Relaxed structures from a DFT study of one Xe atom in amorphous SiOCN with 11% H (modelled as Si40O40N18C10H14)

They can include metastable forms, forms that only their symmetry keeps from distorting, and reference structures, such as a clean host or a free molecule. Many lattices were held, and may come from another functional. Learned potentials proposed many of the starting structures, and made any amorphous part.

A cell of the film with one added Xe (10 C, 14 H, 18 N, 40 O, 40 Si and 1 Xe atoms), relaxed in r2SCAN+rVV10:
123
Lattice="11.5978 0.2171 0.1081 0.2184 11.4868 0.0479 0.108 0.0469 11.7764" pbc="T T T"
O 9.175 3.083 0.169
Si 2.883 4.29 0.215
Si 4.7 10.067 0.193
N 6.405 10.664 0.204
Si 7.192 6.741 0.29
O 1.502 5.146 0.423
Si 4.392 6.989 0.409
O 4.778 1.937 0.732
N 8.31 5.552 0.816
O 11.501 2.377 0.971
Si 6.087 2.807 1.117
O 5.851 6.922 1.212
O 3.052 7.189 1.247
O 7.148 1.59 1.424
Si 7.109 11.465 1.631
O 3.201 3.76 1.718
Si 0.527 5.597 1.663
O 4.048 9.784 1.662
O 11.708 7.396 1.811
N 10.836 4.702 2.055
O 8.606 10.912 2.099
Si 9.165 5.13 2.229
O 5.794 3.857 2.347
Si 11.362 3.092 2.47
O 8.382 3.822 2.829
Si 2.774 6.902 2.807
O 10.824 9.481 2.902
O 6.119 11.27 2.918
O 1.227 2.817 3.09
Si 2.417 3.946 3.12
C 1.6 5.54 3.135
Si 0.359 8.119 3.051
O 8.155 8.619 3.088
Si 3.51 9.546 3.208
Si 9.238 9.854 3.155
O 9.236 6.338 3.302
O 4.239 6.456 3.326
N 2.094 8.458 3.26
O 4.609 1.977 3.379
H 2.47 0.41 3.473
O 10.352 2.467 3.591
H 5.856 9.227 3.563
Si 5.067 3.476 3.765
Si 4.838 0.487 3.909
C 3.372 11.189 4.006
Si 8.216 7.312 4.076
Si 8.884 3.002 4.151
C 5.018 8.869 4.167
N 3.576 4.089 4.376
H 7.997 0.679 4.526
N 6.828 6.381 4.482
Si 5.228 7.086 4.454
O 11.631 7.451 4.548
Si 0.769 5.777 4.729
O 9.344 10.361 4.717
C 8.126 1.601 5.088
N 6.138 3.608 5.092
H 5.088 9.401 5.127
H 3.059 11.072 5.051
O 11.391 4.778 5.336
O 5.523 0.759 5.372
N 8.741 4.284 5.351
O 8.811 7.949 5.433
Si 7.159 4.972 5.561
H 8.92 1.378 5.818
Si 6.477 2.024 5.84
Si 3.484 5.114 5.789
O 1.953 5.715 5.881
N 4.514 6.506 5.909
Si 9.366 9.367 6.014
Si 10.079 4.649 6.301
H 11.781 8.755 6.436
O 9.858 6.124 6.857
O 6.48 8.142 6.965
C 10.863 8.891 7.009
O 3.974 4.208 7.055
O 8.302 9.952 7.125
Si 5.521 6.845 7.248
C 6.695 5.384 7.398
N 6.083 2.361 7.482
O 10.17 3.516 7.497
Si 5.461 3.982 7.741
H 11.049 9.637 7.793
Si 10.324 7.307 7.877
Si 7.53 8.829 8.025
H 0.62 5.76 8.302
O 4.722 7.327 8.603
C 8.747 7.645 8.808
N 11.458 6.454 8.891
Si 6.638 1.672 8.973
Si 9.49 3.232 8.981
Si 7.805 5.984 8.956
O 8.069 2.461 9.088
O 7.124 0.17 9.246
O 5.107 4.171 9.301
H 11.532 2.114 9.371
N 6.589 9.27 9.411
C 9.024 4.843 9.78
H 9.75 10.63 9.79
N 10.684 2.317 9.896
Si 5.59 7.945 9.874
O 5.351 1.746 9.959
H 2.764 3.134 9.992
Si 10.61 5.769 10.215
C 6.593 6.395 10.36
Xe 1.273 9.169 10.391
Si 7.362 10.475 10.427
Si 9.187 8.262 10.576
C 9.22 10.109 10.592
Si 5.594 4.888 10.656
N 3.009 2.914 10.959
O 11.349 4.583 11.047
Si 4.199 1.614 11.1
O 10.313 7.156 11.055
H 2.943 11.247 11.085
N 4.687 8.492 11.213
N 3.936 11.432 11.217
Si 10.835 3.058 11.444
Si 8.295 4.312 11.429
N 6.656 3.799 11.521
N 4.218 5.453 11.493
H 9.603 10.467 11.555
O 8.082 8.179 11.811

A cell of the film (10 C, 14 H, 18 N, 40 O and 40 Si atoms), relaxed in r2SCAN+rVV10:
122
Lattice="11.5978 0.2171 0.1081 0.2184 11.4868 0.0479 0.108 0.0469 11.7764" pbc="T T T"
O 9.182 3.072 0.135
Si 2.887 4.267 0.178
Si 4.698 10.042 0.151
N 6.405 10.642 0.163
Si 7.194 6.727 0.251
O 1.508 5.123 0.39
Si 4.388 6.971 0.364
O 4.781 1.911 0.687
N 8.311 5.538 0.782
O 11.508 2.36 0.931
Si 6.09 2.783 1.073
O 5.849 6.914 1.167
O 3.052 7.167 1.208
O 7.151 1.566 1.379
Si 0.533 5.579 1.627
O 4.055 9.761 1.624
Si 7.112 11.442 1.591
O 3.208 3.738 1.681
O 11.715 7.377 1.778
N 10.841 4.685 2.016
O 8.61 10.89 2.059
Si 9.17 5.113 2.192
O 5.799 3.832 2.305
Si 11.368 3.075 2.431
O 8.388 3.804 2.792
Si 2.781 6.881 2.77
O 10.83 9.461 2.869
O 6.125 11.249 2.879
Si 0.366 8.1 3.016
O 1.233 2.797 3.051
Si 2.424 3.926 3.083
C 1.606 5.52 3.099
O 8.162 8.598 3.05
Si 9.244 9.834 3.117
N 2.102 8.437 3.225
Si 3.518 9.524 3.17
O 4.615 1.955 3.339
O 9.246 6.319 3.268
O 4.247 6.436 3.285
H 2.478 0.388 3.431
H 5.864 9.21 3.527
O 10.358 2.449 3.552
Si 5.074 3.454 3.725
Si 4.844 0.467 3.871
Si 8.225 7.293 4.04
C 3.379 11.169 3.966
Si 8.891 2.984 4.114
C 5.025 8.849 4.13
N 3.584 4.069 4.337
N 6.837 6.361 4.443
Si 5.237 7.065 4.413
H 8 0.661 4.481
O 11.641 7.432 4.515
Si 0.777 5.758 4.695
O 9.347 10.343 4.679
C 8.132 1.581 5.046
H 3.065 11.053 5.01
N 6.145 3.588 5.053
H 5.094 9.378 5.091
O 5.529 0.739 5.333
N 8.749 4.264 5.314
O 11.398 4.762 5.305
O 8.821 7.932 5.396
Si 7.167 4.952 5.522
H 8.927 1.352 5.774
Si 6.484 2.004 5.801
Si 3.494 5.093 5.75
O 1.964 5.694 5.844
N 4.525 6.485 5.868
Si 9.372 9.351 5.977
Si 10.084 4.632 6.268
H 11.787 8.739 6.397
O 9.861 6.106 6.827
O 6.492 8.122 6.926
O 3.984 4.189 7.017
C 10.87 8.876 6.973
O 8.309 9.936 7.089
Si 5.532 6.825 7.207
N 6.092 2.34 7.444
C 6.705 5.364 7.36
O 10.172 3.499 7.464
Si 5.471 3.962 7.703
Si 10.331 7.293 7.842
H 11.059 9.618 7.76
Si 7.538 8.812 7.989
H 0.64 5.765 8.274
O 4.731 7.308 8.559
C 8.756 7.63 8.775
Si 6.641 1.653 8.939
Si 9.492 3.22 8.948
Si 7.813 5.97 8.921
N 11.469 6.451 8.857
O 8.067 2.454 9.058
H 11.535 2.115 9.331
O 5.118 4.146 9.264
O 7.359 11.643 9.264
N 6.594 9.253 9.374
C 9.034 4.834 9.747
Si 5.591 7.928 9.832
H 9.762 10.617 9.759
O 5.345 1.713 9.915
N 10.686 2.302 9.861
H 2.757 3.112 9.956
Si 10.623 5.761 10.181
C 6.596 6.379 10.322
Si 7.372 10.455 10.391
Si 9.2 8.246 10.542
Si 5.6 4.868 10.618
C 9.234 10.092 10.559
N 3.008 2.891 10.921
O 11.36 4.567 11.006
O 10.332 7.148 11.024
Si 4.194 1.588 11.059
H 2.928 11.215 11.057
N 4.672 8.473 11.163
N 3.922 11.402 11.177
Si 10.841 3.046 11.407
Si 8.3 4.299 11.394
N 6.662 3.779 11.481
N 4.221 5.43 11.454
H 9.61 10.451 11.525
O 8.089 8.162 11.772

A cell of the film with one added Xe (10 C, 14 H, 18 N, 40 O, 40 Si and 1 Xe atoms), relaxed in r2SCAN+rVV10:
123
Lattice="11.5815 -0.0167 -0.0418 -0.0167 11.3919 0.1708 -0.0417 0.1703 11.4235" pbc="T T T"
Si 0.804 3.094 0.305
Si 3.906 7.577 0.281
Si 6.079 5.609 0.439
O 5.46 7.096 0.461
N 6.765 2.42 0.745
Si 4.01 10.447 0.664
O 5.384 11.361 0.766
Si 5.275 1.573 0.962
Si 11.051 5.585 1.009
O 0.932 6.27 1.024
N 1.985 2.105 1.06
N 11.373 3.897 1.356
N 3 4.662 1.712
N 3.083 7.476 1.788
Si 7.235 3.532 2.038
O 8.839 3.622 1.962
N 6.428 5.07 2.015
Si 2.096 6.099 2.189
Si 2.866 2.973 2.309
N 10.304 6.416 2.298
H 9.285 6.468 2.309
N 3.695 10.138 2.312
H 6.187 8.211 2.421
H 11.213 1.136 2.615
Si 10.304 3.274 2.577
C 4.404 1.79 2.737
Si 3.802 8.497 2.924
N 10.556 1.683 3.175
C 5.519 7.838 3.212
Si 3.645 0.086 3.261
Si 6.001 6.003 3.424
O 6.921 2.967 3.513
O 1.952 3.172 3.646
O 10.456 4.28 3.836
Si 10.946 5.841 3.791
O 2.155 0.381 3.908
C 1.298 5.964 3.924
O 4.894 5.006 4.144
H 5.924 8.295 4.125
Si 5.731 2.171 4.266
N 2.854 8.47 4.317
H 7.907 7.182 4.355
O 6.426 0.74 4.599
H 8.112 5.436 4.597
C 7.386 6.254 4.609
Si 10.242 0.923 4.693
Si 1.718 4.31 4.805
O 4.321 10.746 4.756
O 8.941 11.321 4.882
O 10.204 6.488 5.067
Si 1.792 7.38 5.067
O -0.009 0.163 5.271
Si 1.592 0.13 5.426
Si 3.495 9.547 5.465
H 11.054 3.594 5.58
O 0.462 8.149 5.614
O 3.055 4.299 5.732
Si 4.634 4.543 5.696
Si 7.5 11.36 5.685
O 9.813 1.95 5.871
N 5.46 2.966 5.857
N 7.191 9.706 5.92
C 0.445 3.838 6.026
H 6.203 9.455 6.012
O 2.171 10.122 6.188
Si 10.737 7.462 6.262
O 4.571 8.728 6.345
H 0.862 2.896 6.419
Si 6.801 6.242 6.365
O 2.596 6.982 6.45
O 2.208 1.109 6.582
N 5.095 5.982 6.62
O 9.626 8.588 6.591
O 7.391 4.812 6.829
Si 4.076 7.311 7.073
Si 8.109 8.859 7.088
C 7.488 0.851 7.216
O 7.309 7.458 7.313
Si 9.22 1.705 7.366
Si 5.954 2.085 7.393
Si 0.298 4.779 7.587
C 11.081 6.413 7.723
O 4.569 1.323 7.816
O 8.975 3.177 7.901
Si 3.007 0.851 8.013
O 1.84 4.925 8.091
Si 7.786 4.183 8.238
H 10.105 6.262 8.199
O 10.492 1.184 8.348
H 0.122 6.969 8.492
O 8.209 9.729 8.472
O 11.366 3.651 8.664
N 4.084 7.968 8.65
O 3.202 10.687 8.695
O 3.903 3.851 8.815
Si 7.234 11.007 8.856
C 6.515 3.097 9.048
O 8.523 5.396 9.018
Si 2.305 3.751 9.087
O 5.747 10.315 9.06
C 1.948 1.883 9.195
Si 0.034 2.12 9.189
H 3.68 7.328 9.337
Si 4.286 9.581 9.282
Si 4.993 3.514 9.968
H 8.987 0.427 10.16
C 7.892 0.527 10.235
Xe 11.512 9.47 10.415
Si 7.519 2.355 10.561
Si 8.793 5.084 10.572
O 8.757 3.449 10.709
N 1.886 4.215 10.7
O 11.4 2.243 10.77
O 3.045 6.624 10.862
Si 2.695 1.654 10.979
N 4.307 2.262 10.99
N 4.89 4.835 11.03
N 4.033 9.293 11.008
O 10.156 5.794 11.056
O 7.518 5.786 11.237
H 7.587 11.361 11.305
Si 3.189 5.076 11.427
O 2.755 11.47 11.451

A cell of the film with one added Xe (10 C, 14 H, 18 N, 40 O, 40 Si and 1 Xe atoms), relaxed in r2SCAN+rVV10:
123
Lattice="11.5815 -0.0167 -0.0418 -0.0167 11.3919 0.1708 -0.0417 0.1703 11.4235" pbc="T T T"
Si 0.807 3.088 0.303
Si 3.907 7.577 0.276
Si 6.077 5.609 0.435
O 5.462 7.098 0.454
N 6.77 2.421 0.741
Si 4.014 10.447 0.656
O 5.388 11.361 0.762
Si 5.279 1.574 0.957
Si 11.049 5.578 1.01
O 0.926 6.272 1.025
N 1.992 2.102 1.053
Xe 11.361 9.919 1.231
N 11.373 3.89 1.351
N 2.998 4.661 1.708
N 3.082 7.475 1.782
O 8.838 3.655 1.947
Si 7.235 3.539 2.032
N 6.421 5.072 2.012
Si 2.095 6.097 2.185
Si 2.866 2.97 2.307
H 9.279 6.44 2.319
N 10.298 6.396 2.306
N 3.695 10.139 2.304
H 6.185 8.21 2.418
H 10.958 1.039 2.501
Si 10.295 3.272 2.567
C 4.41 1.791 2.732
Si 3.8 8.498 2.918
N 10.5 1.676 3.157
C 5.516 7.84 3.208
Si 3.649 0.087 3.254
Si 5.996 6.005 3.421
O 6.928 2.97 3.507
O 1.955 3.171 3.646
O 10.469 4.258 3.839
Si 10.948 5.824 3.795
O 2.161 0.384 3.9
C 1.299 5.96 3.921
O 4.891 5.006 4.141
H 5.921 8.297 4.122
Si 5.738 2.173 4.259
N 2.851 8.47 4.31
H 7.906 7.182 4.351
O 6.434 0.742 4.592
H 8.108 5.435 4.594
C 7.383 6.255 4.606
Si 10.235 0.923 4.687
O 4.324 10.744 4.749
Si 1.721 4.308 4.804
O 8.947 11.304 4.892
O 10.208 6.462 5.076
Si 1.788 7.38 5.059
O -0.007 0.176 5.26
Si 1.593 0.137 5.414
Si 3.49 9.549 5.458
H 11.056 3.596 5.594
O 0.454 8.147 5.6
O 3.055 4.295 5.734
Si 4.634 4.542 5.693
Si 7.501 11.357 5.683
O 9.812 1.954 5.862
N 5.465 2.966 5.851
N 7.182 9.706 5.918
C 0.449 3.846 6.033
H 6.194 9.458 6.013
O 2.166 10.126 6.177
Si 10.735 7.458 6.257
O 4.564 8.728 6.34
H 0.869 2.908 6.431
Si 6.797 6.243 6.362
O 2.591 6.984 6.444
O 2.212 1.112 6.573
N 5.091 5.982 6.616
O 9.616 8.58 6.573
O 7.39 4.816 6.828
Si 4.071 7.311 7.068
Si 8.104 8.858 7.081
C 7.491 0.852 7.212
O 7.302 7.46 7.31
Si 9.223 1.708 7.359
Si 5.958 2.086 7.388
Si 0.304 4.791 7.593
C 11.089 6.429 7.73
O 4.573 1.323 7.811
O 8.979 3.181 7.893
Si 3.01 0.851 8.005
O 1.847 4.934 8.095
Si 7.789 4.185 8.235
H 10.116 6.278 8.211
O 10.496 1.189 8.341
H 0.133 6.993 8.492
O 8.214 9.729 8.464
N 4.085 7.967 8.645
O 11.368 3.659 8.665
O 3.204 10.687 8.685
O 3.907 3.849 8.81
Si 7.237 11.006 8.851
C 6.519 3.098 9.044
O 8.527 5.397 9.017
Si 2.309 3.753 9.084
O 5.749 10.313 9.054
C 1.951 1.886 9.188
Si 0.037 2.126 9.183
H 3.687 7.325 9.334
Si 4.287 9.58 9.275
Si 4.996 3.514 9.964
H 8.99 0.427 10.153
C 7.895 0.526 10.23
Si 7.522 2.354 10.556
Si 8.795 5.081 10.571
O 8.763 3.444 10.702
N 1.888 4.212 10.697
O 11.404 2.241 10.765
O 3.044 6.623 10.859
Si 2.7 1.655 10.972
N 4.313 2.261 10.983
N 4.89 4.835 11.026
N 4.035 9.292 11.002
O 10.154 5.796 11.058
O 7.516 5.777 11.235
H 7.592 11.359 11.301
Si 3.189 5.075 11.425
O 2.763 11.469 11.434

A cell of the film with one added Xe (10 C, 14 H, 18 N, 40 O, 40 Si and 1 Xe atoms), relaxed in r2SCAN+rVV10:
123
Lattice="11.5815 -0.0167 -0.0418 -0.0167 11.3919 0.1708 -0.0417 0.1703 11.4235" pbc="T T T"
Si 0.807 3.087 0.306
Si 3.904 7.576 0.28
Si 6.078 5.61 0.437
O 5.459 7.097 0.458
N 6.767 2.421 0.741
Si 4.006 10.445 0.661
O 5.381 11.36 0.766
Si 5.277 1.573 0.959
Si 11.05 5.573 1.016
O 0.924 6.272 1.03
N 1.99 2.101 1.059
N 11.375 3.886 1.357
N 2.997 4.66 1.714
N 3.081 7.474 1.786
Xe 9.037 9.63 1.925
Si 7.238 3.533 2.034
O 8.842 3.626 1.958
N 6.434 5.074 2.012
Si 2.093 6.098 2.19
Si 2.866 2.97 2.312
H 9.278 6.418 2.329
N 10.298 6.379 2.315
N 3.693 10.137 2.309
H 6.174 8.205 2.41
H 11.125 1.084 2.574
Si 10.304 3.263 2.575
C 4.407 1.79 2.736
Si 3.798 8.496 2.922
N 10.537 1.67 3.17
C 5.514 7.837 3.209
Si 3.647 0.085 3.258
Si 6.001 6.005 3.422
O 6.923 2.97 3.509
O 1.955 3.169 3.651
O 10.465 4.251 3.847
Si 10.949 5.815 3.804
O 2.158 0.381 3.905
C 1.299 5.957 3.927
O 4.898 5.004 4.141
H 5.928 8.301 4.115
Si 5.734 2.173 4.261
H 7.907 7.188 4.349
N 2.849 8.469 4.315
O 6.431 0.742 4.589
H 8.112 5.442 4.597
C 7.387 6.26 4.606
Si 10.245 0.926 4.7
Si 1.723 4.307 4.809
O 4.323 10.743 4.753
O 8.947 11.32 4.911
O 10.21 6.456 5.084
Si 1.788 7.379 5.064
O -0.005 0.167 5.272
Si 1.596 0.133 5.423
Si 3.492 9.546 5.462
H 11.06 3.594 5.599
O 0.453 8.147 5.601
O 3.059 4.298 5.735
Si 4.637 4.544 5.693
Si 7.496 11.364 5.688
O 9.821 1.96 5.873
N 5.464 2.967 5.853
N 7.183 9.71 5.915
C 0.451 3.847 6.039
H 6.196 9.458 6.006
O 2.17 10.123 6.185
Si 10.735 7.458 6.261
O 4.568 8.727 6.342
H 0.873 2.91 6.439
Si 6.799 6.247 6.362
O 2.591 6.985 6.449
O 2.214 1.112 6.578
N 5.093 5.984 6.616
O 9.615 8.579 6.573
O 7.393 4.82 6.827
Si 4.072 7.311 7.071
Si 8.104 8.861 7.08
C 7.486 0.858 7.212
O 7.3 7.464 7.312
Si 9.221 1.709 7.365
Si 5.955 2.092 7.391
Si 0.303 4.793 7.598
C 11.098 6.436 7.737
O 4.572 1.327 7.817
O 8.975 3.181 7.899
Si 3.01 0.853 8.011
O 1.846 4.933 8.1
Si 7.789 4.192 8.235
H 10.134 6.298 8.238
O 10.492 1.188 8.349
H 0.163 7 8.48
O 8.213 9.737 8.461
N 4.084 7.967 8.648
O 11.365 3.66 8.669
O 3.204 10.689 8.692
O 3.904 3.852 8.815
Si 7.233 11.011 8.846
C 6.516 3.108 9.044
O 8.536 5.401 9.014
Si 2.307 3.752 9.089
O 5.748 10.312 9.053
C 1.949 1.886 9.192
Si 0.034 2.126 9.188
H 3.682 7.327 9.336
Si 4.287 9.58 9.278
Si 4.993 3.516 9.968
H 8.969 0.409 10.19
C 7.874 0.535 10.224
Si 7.518 2.362 10.553
Si 8.794 5.087 10.57
O 8.758 3.451 10.706
N 1.887 4.212 10.702
O 11.403 2.239 10.769
O 3.043 6.621 10.863
Si 2.697 1.651 10.976
N 4.31 2.259 10.985
N 4.888 4.833 11.034
N 4.033 9.292 11.005
O 10.152 5.796 11.065
O 7.512 5.785 11.224
H 7.525 11.381 11.285
Si 3.188 5.075 11.43
O 2.75 11.465 11.445

A cell of the film with one added Xe (10 C, 14 H, 18 N, 40 O, 40 Si and 1 Xe atoms), relaxed in r2SCAN+rVV10:
123
Lattice="11.5815 -0.0167 -0.0418 -0.0167 11.3919 0.1708 -0.0417 0.1703 11.4235" pbc="T T T"
Si 0.805 3.081 0.299
Si 3.907 7.57 0.27
Si 6.08 5.603 0.43
O 5.462 7.09 0.448
N 6.764 2.413 0.734
Si 4.005 10.439 0.651
O 5.378 11.354 0.754
Si 5.274 1.566 0.95
Si 11.055 5.566 0.997
O 0.931 6.262 1.014
N 1.988 2.094 1.052
N 11.375 3.881 1.351
N 3 4.654 1.703
N 3.083 7.468 1.776
O 8.838 3.617 1.95
Si 7.234 3.525 2.027
N 6.422 5.06 2.006
Xe 8.971 9.653 1.962
Si 2.095 6.091 2.179
Si 2.867 2.965 2.301
H 9.283 6.427 2.299
N 10.302 6.384 2.287
N 3.693 10.13 2.3
H 6.17 8.191 2.398
H 11.171 1.107 2.597
Si 10.301 3.264 2.57
C 4.406 1.783 2.727
Si 3.798 8.49 2.913
Si 3.647 0.078 3.249
N 10.546 1.675 3.173
C 5.512 7.827 3.201
Si 5.995 5.994 3.415
O 6.923 2.962 3.504
O 1.956 3.165 3.641
O 10.453 4.264 3.835
Si 10.947 5.824 3.783
O 2.157 0.375 3.897
C 1.298 5.955 3.914
O 4.89 4.996 4.135
H 5.931 8.292 4.104
Si 5.732 2.166 4.254
H 7.905 7.173 4.336
N 2.849 8.465 4.305
O 6.429 0.735 4.584
H 8.108 5.426 4.581
C 7.384 6.246 4.594
Si 10.247 0.929 4.7
O 4.323 10.738 4.744
Si 1.721 4.304 4.798
O 8.949 11.325 4.908
O 10.204 6.481 5.052
Si 1.791 7.372 5.056
O -0.003 0.167 5.269
Si 1.598 0.128 5.416
Si 3.494 9.541 5.454
H 11.056 3.595 5.578
O 0.462 8.142 5.605
O 3.055 4.291 5.73
Si 4.634 4.536 5.688
Si 7.496 11.36 5.682
N 5.46 2.959 5.847
O 9.82 1.96 5.875
N 7.188 9.705 5.904
C 0.448 3.84 6.022
H 6.202 9.45 5.99
Si 10.734 7.457 6.247
O 2.174 10.118 6.178
O 4.571 8.719 6.331
H 0.864 2.899 6.418
Si 6.803 6.235 6.351
O 2.598 6.973 6.437
O 2.215 1.107 6.571
N 5.097 5.974 6.61
O 9.623 8.586 6.568
O 7.397 4.807 6.817
Si 4.077 7.303 7.061
Si 8.108 8.856 7.07
C 7.483 0.852 7.205
O 7.312 7.454 7.295
Si 9.218 1.704 7.364
Si 5.952 2.083 7.384
Si 0.297 4.781 7.582
C 11.067 6.411 7.714
O 4.57 1.319 7.811
O 8.972 3.173 7.907
Si 3.007 0.846 8.005
O 1.837 4.93 8.091
Si 7.78 4.182 8.23
H 10.083 6.248 8.169
O 10.487 1.177 8.347
H 0.086 6.972 8.497
O 8.21 9.729 8.453
N 4.085 7.961 8.638
O 11.365 3.647 8.655
O 3.2 10.682 8.685
O 3.897 3.847 8.806
Si 7.231 11.004 8.838
C 6.509 3.097 9.036
O 8.509 5.397 9.014
O 5.745 10.307 9.043
Si 2.3 3.748 9.08
C 1.946 1.878 9.185
Si 0.032 2.116 9.181
H 3.68 7.321 9.325
Si 4.285 9.574 9.269
Si 4.988 3.509 9.957
H 8.966 0.401 10.182
C 7.872 0.527 10.216
Si 7.514 2.354 10.545
Si 8.792 5.079 10.565
O 8.754 3.443 10.698
N 1.884 4.207 10.694
O 11.4 2.235 10.762
O 3.046 6.615 10.852
Si 2.694 1.644 10.969
N 4.305 2.255 10.978
N 4.891 4.828 11.021
O 10.162 5.779 11.043
N 4.033 9.286 10.996
O 7.525 5.783 11.242
H 7.522 11.373 11.276
Si 3.189 5.068 11.419
O 2.747 11.458 11.437

A cell of the film with one added Xe (10 C, 14 H, 18 N, 40 O, 40 Si and 1 Xe atoms), relaxed in r2SCAN+rVV10:
123
Lattice="11.5815 -0.0167 -0.0418 -0.0167 11.3919 0.1708 -0.0417 0.1703 11.4235" pbc="T T T"
Si 3.901 7.58 0.242
Si 0.795 3.099 0.266
Si 6.074 5.61 0.4
O 5.454 7.098 0.423
Si 4.001 10.45 0.626
N 6.754 2.422 0.706
O 5.375 11.364 0.727
Si 5.265 1.576 0.922
N 1.974 2.109 1.021
Si 11.045 5.591 0.967
O 0.925 6.276 0.982
N 11.367 3.904 1.32
N 2.992 4.666 1.671
N 3.077 7.48 1.748
O 8.832 3.607 1.926
Si 7.227 3.53 2
N 6.424 5.071 1.976
Si 2.088 6.104 2.148
Si 2.858 2.978 2.269
N 10.295 6.425 2.252
H 9.277 6.479 2.263
N 3.687 10.141 2.274
H 6.181 8.213 2.382
Si 10.301 3.278 2.54
H 11.282 1.177 2.618
C 4.393 1.793 2.698
Si 3.796 8.5 2.885
N 10.571 1.692 3.144
Si 3.634 0.089 3.222
C 5.513 7.84 3.172
Si 5.994 6.005 3.385
O 6.91 2.969 3.475
O 1.942 3.177 3.605
Si 10.936 5.852 3.747
O 10.44 4.293 3.795
O 2.143 0.383 3.87
C 1.289 5.97 3.883
O 4.886 5.009 4.104
H 5.918 8.296 4.086
Si 5.718 2.175 4.227
H 7.9 7.183 4.315
N 2.848 8.473 4.279
O 6.411 0.743 4.562
H 8.105 5.437 4.557
C 7.379 6.255 4.569
Si 10.238 0.925 4.654
O 4.311 10.751 4.718
Si 1.709 4.315 4.763
O 8.927 11.336 4.831
O 10.195 6.503 5.02
Si 1.785 7.384 5.028
O -0.019 0.155 5.232
Si 1.582 0.128 5.389
Si 3.488 9.55 5.427
H 11.043 3.6 5.535
O 0.458 8.155 5.577
Si 7.491 11.365 5.643
O 3.045 4.305 5.691
Si 4.624 4.548 5.657
O 9.812 1.947 5.838
N 5.448 2.969 5.818
N 7.187 9.71 5.877
C 0.434 3.843 5.983
H 6.199 9.459 5.968
Si 10.73 7.469 6.221
O 2.165 10.123 6.151
Si 6.794 6.244 6.325
O 4.566 8.732 6.306
H 0.851 2.9 6.375
O 2.59 6.986 6.411
O 2.193 1.11 6.545
N 5.087 5.986 6.581
O 9.62 8.597 6.553
O 7.381 4.813 6.789
Si 4.069 7.315 7.034
Si 8.102 8.863 7.048
C 7.479 0.854 7.176
Si 9.211 1.706 7.33
O 7.304 7.46 7.272
Si 5.943 2.087 7.354
Si 0.288 4.781 7.545
C 11.07 6.416 7.68
O 4.558 1.325 7.776
O 8.965 3.179 7.862
Si 2.995 0.853 7.975
O 1.83 4.927 8.049
Si 7.775 4.184 8.198
H 10.094 6.265 8.154
O 10.48 1.185 8.315
O 8.198 9.732 8.433
H 0.11 6.97 8.451
O 11.356 3.652 8.62
N 4.077 7.972 8.612
O 3.191 10.69 8.658
O 3.893 3.854 8.777
Si 7.225 11.01 8.817
C 6.505 3.098 9.008
Si 2.294 3.754 9.048
O 8.511 5.398 8.978
O 5.737 10.319 9.02
C 1.938 1.886 9.158
Si 0.024 2.123 9.151
Si 4.277 9.584 9.243
H 3.671 7.332 9.298
Si 4.983 3.516 9.929
H 8.978 0.43 10.12
C 7.883 0.529 10.195
Xe 11.512 9.484 10.368
Si 7.509 2.357 10.522
Si 8.785 5.086 10.531
O 11.39 2.252 10.731
O 8.746 3.451 10.67
N 1.878 4.22 10.66
O 3.039 6.628 10.823
Si 2.685 1.657 10.941
N 4.296 2.266 10.951
N 4.884 4.838 10.99
O 10.151 5.793 11.012
N 4.026 9.297 10.97
O 7.513 5.791 11.2
H 7.58 11.362 11.266
Si 3.182 5.08 11.387
O 2.746 11.473 11.415
